Relaxed structures from a DFT study of a Si dangling bond (backed by three Si) near the interface of HfO2/SiO2 on Si(001)

They can include metastable forms and reference structures, such as a clean host or a free molecule. Learned potentials proposed many of the starting structures, and made any amorphous part.

A periodic cell (H3Hf33O130Si122, charge +1), relaxed in HSE06:
288
Lattice="10.8885 0 0 0 10.8885 0 1.0762 -0.3654 37.9438" pbc="T T T"
O 2.837 2.732 0.204
O 8.329 8.115 0.225
Si 9.484 9.256 0.247
Si 4.024 3.85 0.287
Si 1.61 1.696 0.432
Si 2.025 7.052 0.355
Si 4.104 9.408 0.414
Si 7.146 7.04 0.472
Si 7.41 1.674 0.602
Si 9.031 3.485 0.935
Si 0.271 8.149 1.527
Si 2.838 0.045 1.643
Si 5.636 2.745 1.655
Si 3.049 5.47 1.708
Si 8.508 10.864 1.73
Si 8.324 5.49 1.762
Si 5.624 8.231 1.761
Si 0.134 2.762 1.885
Si 4.279 1.352 3.007
Si 9.838 6.809 3.002
Si 1.564 9.497 3.003
Si 7.007 4.017 3.101
Si 1.602 4.168 3.077
Si 4.381 6.782 3.118
Si 7.057 9.556 3.07
Si 9.804 1.255 3.205
Si 5.656 0.012 4.398
Si 2.95 2.729 4.383
Si 0.242 5.478 4.442
Si 2.953 8.159 4.387
Si 8.437 8.155 4.377
Si 8.396 2.663 4.457
Si 5.726 5.448 4.491
Si 0.306 10.809 4.494
Si 7.004 1.345 5.794
Si 1.634 1.361 5.79
Si 4.311 4.068 5.771
Si 9.765 4.079 5.774
Si 1.599 6.834 5.781
Si 7.102 6.815 5.799
Si 4.311 9.523 5.765
Si 9.767 9.489 5.796
Si 8.394 -0.017 7.114
Si 0.241 2.712 7.129
Si 5.665 2.719 7.137
Si 2.96 5.461 7.111
Si 5.69 8.168 7.127
Si 2.979 0.003 7.155
Si 8.425 5.431 7.163
Si 0.236 8.149 7.16
Si 9.745 1.348 8.474
Si 4.342 1.365 8.517
Si 1.606 4.1 8.47
Si 7.027 4.069 8.494
Si 4.325 6.794 8.485
Si 9.777 6.793 8.53
Si 1.599 9.517 8.494
Si 7.059 9.525 8.492
Si 11.084 -0.036 9.822
Si 8.374 2.692 9.844
Si 2.984 2.77 9.827
Si 2.98 8.168 9.846
Si 5.724 0.007 9.853
Si 5.676 5.431 9.854
Si 11.138 5.428 9.864
Si 8.397 8.16 9.868
Si 1.588 1.368 11.061
Si 9.715 4.073 11.177
Si 1.614 6.807 11.203
Si 7.015 6.803 11.211
Si 4.383 9.524 11.185
Si 7.052 1.343 11.274
Si 4.343 4.091 11.262
Si 9.732 9.522 11.255
Si 2.996 0.075 12.387
Si 11.084 2.642 12.415
Si 5.701 2.714 12.642
Si 8.368 5.449 12.557
Si 2.993 5.505 12.59
Si 5.706 8.169 12.618
Si 11.136 8.157 12.562
Si 8.353 -0.056 12.681
Si 1.552 4.031 13.686
Si 1.695 9.594 13.723
Si 4.303 1.301 13.918
Si 9.806 1.311 13.907
Si 9.755 6.805 13.916
Si 7.036 4.111 14.006
Si 4.278 6.911 14.033
Si 7.025 9.466 14.138
Si 2.64 2.509 15.047
Si 10.957 5.167 15.049
Si 0.58 0.17 15.137
Si 8.744 2.953 15.168
Si 3.302 8.766 15.204
Si 5.119 10.387 15.218
Si 5.873 5.754 15.296
Si 8.263 7.836 15.448
O 1.586 1.378 15.565
O 9.861 4.069 15.634
O 7.084 6.753 15.733
H 0.855 5.787 16.135
O 3.044 3.329 16.384
O 8.188 2.182 16.492
O 11.224 10.236 16.532
H 5.4 -0.073 16.617
O 5.132 5.401 16.698
O 2.514 8.654 16.666
O 8.928 8.094 16.931
Si 1.305 9.36 17.515
Si 2.586 3.387 17.936
O 6.48 3.542 17.858
Si 7.866 2.717 17.987
O 10.048 5.922 17.968
O 1.07 3.993 18.063
Si 5.321 4.638 18.103
Si 9.805 7.509 18.179
O 11.244 8.246 18.196
O 2.661 1.904 18.543
O 9.223 3.488 18.463
O 3.831 4.206 18.602
Si 10.502 4.504 18.63
O 1.976 10.267 18.671
O 7.461 1.511 18.953
O 5.948 5.554 19.279
Si 2.061 0.768 19.504
O 9.033 7.753 19.61
O 11.444 1.267 19.871
O 6.658 10.087 19.961
Si 7.526 0.555 20.241
O 10.703 4.742 20.201
O 9.119 0.265 20.436
O 2.926 0.607 20.85
Si 6.368 5.19 20.801
Si 10.385 1.038 21.042
O 7.809 4.541 21.091
Si 9.194 7.993 21.21
Hf 5.986 8.808 21.284
O 5.261 4.17 21.434
O 6.355 6.665 21.492
O 7.063 1.22 21.628
O 10.347 8.958 21.606
O 3.238 5.776 21.669
Hf 9.703 4.473 21.816
O 10.027 2.422 21.883
O 4.144 8.245 21.884
O 7.841 8.559 22.017
O 9.309 6.583 22.06
O 1.548 7.722 22.146
O 2.833 3.168 22.17
Si 3.872 4.385 22.195
O 11.041 0.293 22.324
Si 3.007 7.205 22.37
O 5.413 10.267 22.568
Hf 3.118 1.056 22.764
O 11.262 4.818 23.144
Hf 0.69 9.252 23.12
Hf 7.562 6.642 23.311
O 2.587 9.979 23.273
Hf 6.566 0.863 23.514
O 4.874 1.947 23.564
O 1.571 1.838 23.72
O 6.455 5.022 23.831
Hf 10.424 1.561 23.938
O 3.828 4.613 23.851
O 8.84 4.879 23.937
O 8.393 2.001 23.997
O 3.336 7.224 24.043
O 5.869 7.618 24.042
Hf 4.434 9.206 24.115
Hf 1.828 3.847 24.174
Hf 10.41 6.051 24.714
O 11.446 7.847 24.654
O 10.629 10.632 24.727
O 8.706 7.451 24.774
O 6.202 10.17 24.888
Hf 7.487 3.622 25.014
Hf 5.027 5.934 24.991
O 3.695 0.35 25.067
O 10.987 3.078 25.257
O 1.356 5.501 25.45
O 6.557 1.694 25.519
Hf 4.519 2.207 25.696
O 2.695 3.024 25.894
O 5.57 4.024 25.94
Hf 2.141 7.332 26.002
O 3.694 8.789 26.017
O 6.677 6.29 26.339
O 3.736 6.041 26.51
O 8.595 9.779 26.509
O 9.769 6.009 26.595
Hf 6.816 -0.229 26.742
Hf 8.282 7.597 26.77
Hf 10.515 10.441 26.777
O 1.442 0.789 26.867
O 7.966 3.769 26.913
O 1.269 9.137 26.866
Hf 3.009 10.487 26.9
O 9.914 1.467 27.044
Hf 0.919 2.725 27.154
O 4.669 0.925 27.347
O 6.492 8.847 27.568
Hf 6.491 4.935 27.899
O 9.965 7.947 28.001
O 1.912 6.905 28.059
O 7.234 1.152 28.178
O 10.362 3.926 28.216
O 2.219 3.797 28.324
Hf 8.849 2.505 28.371
O 4.886 3.706 28.487
Hf 3.361 5.479 28.488
O 8.019 6.178 28.552
Hf 9.951 5.88 28.713
O 5.195 6.423 28.853
O 2.767 9.716 28.865
O 10.609 10.334 28.863
Hf 0.823 8.524 28.963
Hf 5.564 1.883 29.196
O 0.896 1.887 29.373
O 7.274 3.474 29.409
Hf 5.745 8.363 29.393
O 5.367 10.507 29.653
O 3.699 1.523 29.906
O 11.035 6.956 30.109
Hf 2.332 2.991 30.209
O 9.232 1.857 30.259
O 2.855 5.128 30.375
O 7.353 8.242 30.384
Hf 3.565 10.381 30.526
Hf 10.87 0.496 30.568
O 9.53 4.597 30.86
O 4.406 8.517 30.924
O 0.92 9.37 30.872
O 5.851 2.457 31.257
Hf 7.905 3.249 31.378
O 1.923 0.86 31.61
O 1.076 3.687 31.716
Si 7.707 8.439 31.944
O 3.533 3.42 32.047
Si 10.595 4.482 32.054
O 7.044 4.92 32.089
Hf 11.156 7.871 32.117
O 9.169 7.884 32.196
O 9.886 0.099 32.28
O 2.402 7.231 32.264
O 7.46 9.985 32.331
Si 4.821 2.597 32.514
Hf 2.529 5.207 32.454
O 11.252 5.833 32.629
O 7.859 1.752 32.672
O 3.179 9.86 32.735
O 6.521 7.607 32.777
Si 8.423 0.271 32.926
O 4.213 1.141 32.916
Si 2.705 0.496 33.005
O 4.734 5.979 32.968
Hf 4.05 7.983 32.966
Si 6.382 5.957 33.096
O 9.865 3.613 33.239
O 5.419 3.293 33.867
O 11.194 8.699 33.933
O 1.868 0.848 34.311
O 2.439 5.203 34.427
O 7.215 5.825 34.502
O 8.284 0.076 34.554
O 3.416 7.63 34.834
Si 10.012 3.45 34.871
O 11.512 2.907 35.332
O 9.272 7.444 35.265
O 3.496 2.501 35.402
O 8.829 2.49 35.38
Si 5.116 2.772 35.387
Si 2.452 6.458 35.434
Si 10.766 8.121 35.357
Si 1.962 1.939 35.507
O 9.613 4.89 35.483
Si 8.47 6.062 35.504
Si 7.828 1.229 35.575
O 6.221 1.567 35.551
O 11.837 6.981 35.757
O 5.436 3.775 36.641
O 10.806 9.208 36.606
O 1.903 1.169 36.94
O 2.887 5.892 36.906
O 7.775 6.073 36.981
O 8.148 0.713 37.076
H 5.838 9.616 37.157
O 4.115 7.897 37.894

A periodic cell (H3Hf33O130Si122, net moment 1 μB), relaxed in HSE06:
288
Lattice="10.8885 0 0 0 10.8885 0 1.0762 -0.3654 37.9438" pbc="T T T"
O 2.88 2.705 0.164
O 8.332 8.104 0.215
Si 4.049 3.836 0.295
Si 9.479 9.252 0.266
Si 1.629 1.698 0.434
Si 2.024 7.043 0.375
Si 4.122 9.379 0.43
Si 7.202 6.978 0.505
Si 7.502 1.759 0.586
Si 9.155 3.522 0.62
Si 0.262 8.136 1.541
Si 2.852 0.034 1.635
Si 8.501 -0.005 1.717
Si 5.682 2.766 1.662
Si 3.044 5.452 1.715
Si 0.117 2.761 1.823
Si 8.332 5.373 1.765
Si 5.645 8.191 1.76
Si 4.287 1.367 2.987
Si 9.801 6.778 2.983
Si 1.544 9.515 3.003
Si 1.57 4.149 3.056
Si 6.953 4.091 3.139
Si 4.354 6.789 3.129
Si 7.05 9.562 3.054
Si 9.799 1.292 3.173
Si 5.647 0.018 4.386
Si 2.935 2.729 4.368
Si 8.368 2.697 4.422
Si 0.226 5.477 4.429
Si 8.419 8.147 4.36
Si 2.926 8.175 4.384
Si 5.664 5.453 4.522
Si 0.269 10.829 4.481
Si 1.617 1.361 5.779
Si 7 1.358 5.772
Si 4.264 4.071 5.788
Si 9.746 4.079 5.763
Si 1.579 6.833 5.774
Si 7.072 6.822 5.795
Si 4.299 9.531 5.757
Si 9.748 9.487 5.782
Si 2.963 0.008 7.148
Si 8.376 -0.014 7.1
Si 0.225 2.718 7.12
Si 5.649 2.72 7.125
Si 2.924 5.461 7.121
Si 5.675 8.179 7.126
Si 8.406 5.437 7.151
Si 0.217 8.15 7.15
Si 4.326 1.37 8.51
Si 9.728 1.35 8.462
Si 1.574 4.105 8.477
Si 7.01 4.072 8.484
Si 4.306 6.799 8.479
Si 9.756 6.798 8.523
Si 1.582 9.519 8.485
Si 7.04 9.537 8.489
Si 11.068 -0.031 9.813
Si 8.357 2.696 9.836
Si 2.966 2.775 9.821
Si 5.659 5.436 9.845
Si 2.962 8.171 9.842
Si 5.705 0.015 9.853
Si 11.111 5.433 9.868
Si 8.379 8.168 9.862
Si 1.572 1.37 11.056
Si 9.694 4.076 11.177
Si 1.596 6.812 11.201
Si 6.997 6.808 11.204
Si 4.365 9.527 11.183
Si 9.717 9.528 11.249
Si 7.037 1.349 11.272
Si 4.327 4.097 11.256
Si 2.978 0.079 12.384
Si 11.069 2.645 12.412
Si 5.685 2.72 12.639
Si 2.977 5.509 12.588
Si 8.349 5.454 12.554
Si 5.691 8.172 12.615
Si 11.119 8.164 12.56
Si 8.339 -0.05 12.678
Si 1.538 4.034 13.686
Si 1.679 9.598 13.725
Si 4.287 1.305 13.914
Si 9.793 1.316 13.908
Si 9.739 6.809 13.912
Si 7.021 4.116 14.005
Si 4.265 6.912 14.034
Si 7.013 9.47 14.135
Si 2.629 2.512 15.046
Si 10.941 5.171 15.044
Si 0.568 0.177 15.139
Si 8.731 2.96 15.165
Si 3.29 8.77 15.2
Si 5.105 10.391 15.213
Si 5.864 5.759 15.296
Si 8.251 7.839 15.447
O 1.574 1.384 15.576
O 9.846 4.075 15.642
O 7.071 6.759 15.744
H 0.836 5.791 16.135
O 3.041 3.327 16.389
O 8.177 2.192 16.497
O 11.215 10.247 16.542
H 5.382 -0.071 16.614
O 5.133 5.397 16.706
O 2.506 8.66 16.67
O 8.919 8.094 16.935
Si 1.299 9.367 17.515
Si 2.584 3.388 17.937
O 6.472 3.536 17.889
Si 7.865 2.718 17.993
O 10.045 5.927 17.983
O 1.068 3.994 18.07
Si 5.317 4.64 18.111
Si 9.8 7.515 18.18
O 11.237 8.254 18.201
O 9.221 3.489 18.473
O 2.659 1.908 18.555
O 3.826 4.209 18.61
Si 10.5 4.505 18.634
O 1.971 10.269 18.678
O 7.475 1.504 18.958
O 5.944 5.559 19.288
Si 2.061 0.768 19.51
O 9.031 7.761 19.617
O 11.445 1.268 19.883
O 6.662 10.086 19.973
Si 7.531 0.555 20.25
O 10.706 4.738 20.208
O 9.122 0.261 20.454
Si 6.374 5.191 20.807
O 2.926 0.606 20.858
Si 10.388 1.037 21.055
O 7.814 4.54 21.095
Si 9.198 7.994 21.216
Hf 5.992 8.806 21.295
O 5.267 4.171 21.442
O 6.365 6.666 21.501
O 7.064 1.221 21.635
O 10.353 8.954 21.618
O 3.243 5.776 21.676
Hf 9.709 4.473 21.823
O 10.032 2.422 21.896
O 4.149 8.244 21.884
O 7.848 8.561 22.029
O 9.312 6.581 22.063
O 2.841 3.167 22.178
Si 3.878 4.386 22.202
O 1.554 7.72 22.156
O 11.045 0.29 22.336
Si 3.013 7.205 22.377
O 5.416 10.267 22.578
Hf 3.127 1.053 22.771
Hf 0.696 9.249 23.132
O 11.27 4.816 23.152
Hf 7.572 6.644 23.322
O 2.593 9.977 23.282
Hf 6.573 0.861 23.524
O 4.882 1.946 23.573
O 1.58 1.835 23.726
O 6.464 5.022 23.834
O 3.834 4.616 23.856
O 8.848 4.878 23.946
Hf 10.432 1.558 23.951
O 8.401 1.997 24.005
O 3.345 7.227 24.049
O 5.876 7.619 24.048
Hf 4.44 9.208 24.128
Hf 1.837 3.844 24.183
Hf 10.418 6.046 24.731
O 11.455 7.843 24.664
O 10.636 10.628 24.738
O 8.718 7.449 24.784
O 6.214 10.169 24.896
Hf 7.493 3.621 25.021
Hf 5.037 5.932 24.998
O 3.706 0.343 25.074
O 10.998 3.076 25.265
O 6.567 1.692 25.527
O 1.368 5.498 25.459
Hf 4.529 2.2 25.708
O 2.707 3.02 25.898
O 5.578 4.02 25.939
Hf 2.151 7.329 26.015
O 3.704 8.786 26.028
O 6.69 6.284 26.341
O 3.747 6.038 26.514
O 8.605 9.777 26.522
O 9.781 6.007 26.609
Hf 6.824 -0.232 26.756
Hf 8.295 7.592 26.785
Hf 10.525 10.439 26.792
O 1.454 0.785 26.868
O 7.978 3.766 26.917
O 1.278 9.133 26.877
Hf 3.017 10.482 26.916
O 9.925 1.466 27.051
Hf 0.931 2.721 27.168
O 4.685 0.914 27.352
O 6.501 8.841 27.572
Hf 6.505 4.93 27.907
O 9.972 7.943 28.02
O 1.934 6.909 28.069
O 7.251 1.151 28.185
O 10.377 3.925 28.215
O 2.234 3.794 28.327
Hf 8.865 2.506 28.386
O 4.903 3.697 28.483
Hf 3.374 5.477 28.499
O 8.024 6.181 28.556
Hf 9.956 5.871 28.745
O 5.21 6.415 28.855
O 2.774 9.723 28.878
O 10.619 10.334 28.872
Hf 0.83 8.52 28.979
Hf 5.585 1.886 29.211
O 0.912 1.882 29.369
O 7.293 3.477 29.417
Hf 5.759 8.354 29.401
O 5.392 10.505 29.66
O 3.718 1.522 29.904
O 11.057 6.946 30.114
Hf 2.346 2.985 30.215
O 9.256 1.867 30.268
O 2.878 5.119 30.38
O 7.367 8.23 30.387
Hf 3.593 10.382 30.536
Hf 10.886 0.493 30.585
O 9.545 4.626 30.816
O 4.416 8.508 30.916
O 0.911 9.366 30.884
O 5.857 2.482 31.255
Hf 7.923 3.251 31.402
O 1.937 0.857 31.609
O 1.075 3.689 31.7
Si 10.594 4.49 32.027
Si 7.717 8.423 31.951
O 3.528 3.407 32.057
O 7.064 4.925 32.097
Hf 11.166 7.871 32.145
O 9.178 7.864 32.195
O 9.887 0.101 32.285
O 2.41 7.225 32.266
O 7.472 9.969 32.331
Si 4.83 2.599 32.521
Hf 2.531 5.2 32.468
O 7.841 1.728 32.65
O 11.257 5.826 32.628
O 3.196 9.853 32.719
O 6.522 7.599 32.776
Si 8.422 0.261 32.938
O 4.235 1.128 32.888
Si 2.725 0.488 33.005
O 4.741 5.97 32.964
Hf 4.06 7.971 32.977
Si 6.389 5.95 33.111
O 9.825 3.606 33.174
O 5.428 3.299 33.865
O 11.189 8.707 33.941
O 1.895 0.819 34.312
O 2.449 5.212 34.428
O 7.207 5.832 34.517
O 8.272 0.071 34.559
Si 10.002 3.438 34.829
O 3.421 7.629 34.83
O 11.513 2.889 35.229
O 8.803 2.493 35.31
O 9.27 7.447 35.258
O 3.492 2.518 35.364
Si 5.116 2.778 35.393
O 9.626 4.895 35.405
Si 2.454 6.461 35.449
Si 10.76 8.127 35.374
O 6.207 1.559 35.53
Si 1.965 1.938 35.494
Si 8.48 6.058 35.511
Si 7.818 1.231 35.584
O 11.837 6.982 35.74
O 5.446 3.78 36.637
O 10.809 9.207 36.616
O 1.918 1.185 36.926
O 2.883 5.896 36.911
O 7.818 6.037 36.992
O 8.138 0.755 37.083
H 5.846 9.588 37.165
O 4.115 7.884 37.9

A periodic cell (H3Hf33O130Si122, charge -1), relaxed in HSE06:
288
Lattice="10.8885 0 0 0 10.8885 0 1.0762 -0.3654 37.9438" pbc="T T T"
O 2.859 2.715 0.152
O 8.318 8.113 0.213
Si 9.231 3.634 0.313
Si 4.035 3.837 0.308
Si 9.454 9.271 0.286
Si 1.583 1.737 0.445
Si 2.003 7.056 0.393
Si 4.105 9.389 0.443
Si 7.222 6.951 0.526
Si 7.586 1.882 0.576
Si 2.824 0.055 1.632
Si 0.235 8.142 1.555
Si 8.476 0.038 1.704
Si 5.691 2.776 1.654
Si 8.353 5.299 1.726
Si 3.017 5.453 1.723
Si 10.901 2.813 1.765
Si 5.639 8.186 1.751
Si 4.275 1.385 2.973
Si 1.52 4.132 3.029
Si 9.759 6.761 2.966
Si 1.524 9.528 3.003
Si 7.037 9.58 3.036
Si 6.935 4.122 3.13
Si 4.335 6.798 3.127
Si 9.798 1.312 3.154
Si 2.907 2.738 4.35
Si 8.397 8.153 4.342
Si 5.628 0.028 4.372
Si 8.348 2.708 4.395
Si 0.205 5.481 4.414
Si 2.906 8.185 4.379
Si 5.638 5.459 4.52
Si 0.242 10.839 4.476
Si 9.723 4.085 5.747
Si 4.282 9.542 5.748
Si 1.597 1.368 5.769
Si 6.985 1.371 5.755
Si 4.234 4.077 5.779
Si 1.556 6.836 5.762
Si 7.048 6.833 5.786
Si 9.726 9.49 5.771
Si 2.944 0.018 7.14
Si 8.354 -0.006 7.087
Si 0.203 2.726 7.108
Si 5.627 2.727 7.11
Si 8.386 5.444 7.138
Si 2.899 5.467 7.115
Si 5.656 8.189 7.119
Si 11.084 8.154 7.141
Si 4.308 1.378 8.502
Si 9.707 1.358 8.452
Si 1.55 4.112 8.47
Si 6.989 4.08 8.472
Si 4.285 6.807 8.469
Si 9.735 6.802 8.515
Si 1.562 9.525 8.475
Si 7.02 9.548 8.483
Si 5.686 0.023 9.848
Si 11.048 -0.023 9.804
Si 8.337 2.704 9.828
Si 2.946 2.784 9.813
Si 5.639 5.443 9.836
Si 2.942 8.179 9.835
Si 11.089 5.44 9.865
Si 8.36 8.175 9.854
Si 1.553 1.377 11.049
Si 4.308 4.105 11.249
Si 9.674 4.081 11.174
Si 1.577 6.819 11.197
Si 6.978 6.814 11.197
Si 4.345 9.534 11.178
Si 9.698 9.536 11.242
Si 7.018 1.358 11.267
Si 2.958 0.086 12.38
Si 11.052 2.652 12.409
Si 8.329 5.462 12.55
Si 5.667 2.73 12.634
Si 2.959 5.516 12.584
Si 5.673 8.178 12.61
Si 11.101 8.174 12.555
Si 8.323 -0.041 12.673
Si 1.522 4.041 13.685
Si 1.661 9.606 13.726
Si 4.269 1.313 13.908
Si 9.775 1.323 13.907
Si 9.721 6.816 13.908
Si 7.003 4.122 14.003
Si 4.249 6.918 14.033
Si 6.997 9.477 14.13
Si 2.613 2.519 15.044
Si 10.923 5.179 15.04
Si 0.553 0.187 15.139
Si 8.715 2.969 15.164
Si 3.275 8.778 15.196
Si 5.09 10.399 15.207
Si 5.85 5.767 15.295
Si 8.236 7.846 15.444
O 1.558 1.394 15.583
O 9.829 4.085 15.647
O 7.055 6.767 15.752
H 0.813 5.798 16.134
O 3.031 3.33 16.392
O 8.165 2.203 16.502
O 11.202 10.261 16.549
H 5.363 -0.065 16.61
O 5.126 5.402 16.712
O 2.496 8.674 16.674
O 8.906 8.098 16.937
Si 1.288 9.38 17.516
Si 2.576 3.394 17.939
O 6.465 3.543 17.908
Si 7.859 2.726 17.998
O 10.036 5.936 17.997
O 1.061 4.002 18.078
Si 5.309 4.65 18.116
Si 9.789 7.526 18.181
O 11.226 8.265 18.204
O 9.215 3.497 18.48
O 2.652 1.917 18.566
O 3.818 4.216 18.614
Si 10.493 4.513 18.641
O 1.959 10.277 18.687
O 7.473 1.511 18.966
O 5.933 5.57 19.297
Si 2.054 0.775 19.519
O 9.024 7.776 19.622
O 11.439 1.276 19.897
O 6.656 10.096 19.985
O 10.701 4.742 20.216
Si 7.526 0.565 20.259
O 9.116 0.27 20.468
Si 6.372 5.202 20.813
O 2.92 0.614 20.868
Si 10.382 1.046 21.069
O 7.811 4.548 21.1
Si 9.194 8.004 21.221
Hf 5.989 8.815 21.308
O 5.265 4.183 21.451
O 6.367 6.677 21.507
O 7.058 1.231 21.645
O 10.353 8.96 21.626
O 3.239 5.786 21.683
Hf 9.706 4.482 21.833
O 10.028 2.431 21.908
O 4.144 8.252 21.88
O 7.848 8.574 22.039
O 9.307 6.59 22.065
O 2.843 3.175 22.187
Si 3.876 4.397 22.211
O 1.551 7.729 22.166
O 11.036 0.297 22.349
Si 3.012 7.216 22.384
O 5.409 10.278 22.589
Hf 3.128 1.061 22.782
Hf 0.692 9.257 23.145
O 11.269 4.824 23.161
Hf 7.573 6.656 23.332
O 2.589 9.983 23.29
Hf 6.572 0.871 23.537
O 4.882 1.957 23.584
O 1.578 1.841 23.731
O 6.465 5.035 23.836
O 3.831 4.63 23.863
Hf 10.431 1.565 23.968
O 8.4 2.006 24.013
O 8.848 4.889 23.954
O 3.347 7.241 24.055
O 5.876 7.633 24.051
Hf 4.438 9.222 24.144
Hf 1.836 3.852 24.194
Hf 10.417 6.053 24.746
O 11.455 7.85 24.675
O 10.634 10.634 24.749
O 8.721 7.459 24.792
O 6.216 10.179 24.906
Hf 7.491 3.631 25.03
Hf 5.039 5.942 25.005
O 3.708 0.348 25.079
O 11 3.084 25.274
O 6.569 1.701 25.536
O 1.37 5.506 25.467
Hf 4.531 2.206 25.723
O 2.709 3.025 25.904
O 5.576 4.028 25.937
Hf 2.152 7.336 26.028
O 3.705 8.795 26.041
O 6.694 6.288 26.342
O 3.749 6.047 26.518
O 8.604 9.787 26.535
O 9.782 6.017 26.62
Hf 6.82 -0.223 26.772
Hf 8.299 7.6 26.799
Hf 10.523 10.448 26.81
O 1.455 0.791 26.868
O 7.98 3.775 26.922
O 1.278 9.14 26.887
Hf 3.015 10.488 26.933
O 9.926 1.476 27.059
Hf 0.934 2.728 27.185
O 4.692 0.912 27.356
O 6.5 8.846 27.575
Hf 6.511 4.938 27.917
O 9.97 7.952 28.034
O 1.946 6.924 28.08
O 7.257 1.164 28.193
O 10.382 3.936 28.215
O 2.241 3.803 28.331
Hf 8.87 2.517 28.404
O 4.911 3.701 28.478
Hf 3.378 5.486 28.512
O 8.021 6.199 28.56
Hf 9.953 5.875 28.772
O 5.217 6.418 28.858
O 2.77 9.743 28.892
O 10.62 10.346 28.881
Hf 0.828 8.528 28.996
Hf 5.596 1.903 29.229
O 0.917 1.888 29.364
O 7.303 3.491 29.427
Hf 5.765 8.358 29.41
O 5.408 10.516 29.666
O 3.725 1.534 29.901
O 11.067 6.949 30.117
Hf 2.348 2.992 30.224
O 9.27 1.886 30.279
O 2.892 5.12 30.386
O 7.375 8.24 30.39
Hf 3.611 10.396 30.545
Hf 10.89 0.501 30.604
O 9.548 4.66 30.784
O 4.412 8.51 30.905
O 0.891 9.372 30.897
O 5.85 2.516 31.255
Hf 7.934 3.263 31.433
O 1.939 0.865 31.608
O 1.063 3.7 31.684
Si 10.582 4.503 32.011
Si 7.715 8.419 31.959
O 3.511 3.404 32.071
O 7.065 4.938 32.105
O 9.173 7.848 32.196
Hf 11.162 7.878 32.171
O 9.877 0.112 32.29
O 2.403 7.229 32.266
O 7.475 9.96 32.346
Si 4.827 2.61 32.529
Hf 2.52 5.203 32.485
O 7.811 1.71 32.625
O 11.251 5.829 32.628
O 3.2 9.855 32.701
O 6.506 7.602 32.766
O 4.243 1.123 32.859
Si 8.412 0.261 32.956
Si 2.732 0.489 33.005
O 4.73 5.971 32.96
Hf 4.055 7.971 32.984
O 9.779 3.608 33.12
Si 6.378 5.955 33.121
O 5.425 3.306 33.868
O 11.169 8.731 33.947
O 1.913 0.792 34.317
O 2.447 5.234 34.432
O 7.179 5.863 34.529
O 8.261 0.086 34.571
Si 9.986 3.448 34.812
O 3.413 7.643 34.824
O 11.514 2.88 35.099
O 8.75 2.527 35.233
O 3.478 2.531 35.332
O 9.622 4.937 35.301
O 9.249 7.477 35.254
Si 5.102 2.783 35.404
Si 10.74 8.151 35.389
O 6.187 1.558 35.525
Si 1.95 1.946 35.478
Si 8.474 6.076 35.509
Si 2.441 6.48 35.462
Si 7.806 1.255 35.598
O 11.823 7.002 35.722
O 5.428 3.787 36.64
O 10.798 9.221 36.628
O 1.903 1.208 36.91
O 2.869 5.92 36.916
O 7.841 6.026 36.993
O 8.15 0.824 37.093
H 5.822 9.594 37.172
O 4.093 7.896 37.91
